Relaxed surfaces of Th2GaAs (P4/mmm)

Miller indices refer to the conventional cell with roughly a = 4.3 Å, c = 6.1 Å. A slab's termination, or an adsorbate's site, needn't be the most stable one. Unless it was free, the lattice is the bulk crystal's, which may come from another functional.

A (001) slab (2 As, 2 Ga and 4 Th atoms), relaxed in r2SCAN with the first 4 atoms held:
8
Lattice="4.2823 0 0 0 4.2823 0 0 0 24.7293" pbc="T T F"
Ga 2.141 2.141 6.557
Th 0 0 6.671
As 0 0 9.596
Th 2.141 2.141 9.596
Th 0 0 12.626
Ga 2.141 2.141 12.625
Th 2.141 2.141 15.524
As 0 0 15.783

A (001) slab with N added as an adsorbate (4 As, 4 Ga, 1 N and 8 Th atoms), relaxed in r2SCAN with the first 8 atoms held:
17
Lattice="4.2823 4.2823 0 -4.2823 4.2823 0 0 0 24.7293" pbc="T T F"
As 0 0 6.441
As 0 4.282 6.441
Th -2.141 2.141 6.7
Th 2.141 2.141 6.7
Th 0 0 9.596
Ga -2.141 2.141 9.596
Ga 2.141 2.141 9.596
Th 0 4.282 9.596
As 0 0.03 12.616
As 0 4.252 12.616
Th -2.126 6.423 12.591
Th 2.129 6.423 12.629
Th 0.016 0.248 15.627
Th 0.016 4.035 15.627
Ga -1.792 6.423 15.556
Ga 1.882 6.423 15.925
N -0.542 2.141 16.554

A (001) slab with N added as an adsorbate (4 As, 4 Ga, 1 N and 8 Th atoms), relaxed in r2SCAN with the first 8 atoms held:
17
Lattice="4.2823 4.2823 0 -4.2823 4.2823 0 0 0 24.7293" pbc="T T F"
As 0 0 6.441
As 0 4.282 6.441
Th -2.141 2.141 6.7
Th 2.141 2.141 6.7
Th 0 0 9.596
Ga -2.141 2.141 9.596
Ga 2.141 2.141 9.596
Th 0 4.282 9.596
As 0 0.028 12.599
As 0 4.255 12.599
Th -2.12 6.423 12.605
Th 2.12 6.423 12.605
Th 0 4.386 15.53
Th 0 8.461 15.53
N 0 2.141 15.902
Ga -2.051 2.141 15.973
Ga 2.051 2.141 15.973

A (001) slab (4 As, 4 Ga and 8 Th atoms), relaxed in r2SCAN with the first 8 atoms held:
16
Lattice="4.2823 4.2823 0 -4.2823 4.2823 0 0 0 24.7293" pbc="T T F"
As 0 0 6.441
As 0 4.282 6.441
Th -2.141 2.141 6.7
Th 2.141 2.141 6.7
Th 0 0 9.596
Ga -2.141 2.141 9.596
Ga 2.141 2.141 9.596
Th 0 4.282 9.596
Th 2.142 2.141 12.637
As -0.002 4.281 12.597
As 4.28 4.283 12.597
Th 2.139 6.423 12.64
Th 0.003 0.02 15.532
Th 0.003 4.263 15.532
Ga -2.118 6.423 15.682
Ga 2.124 6.423 15.686
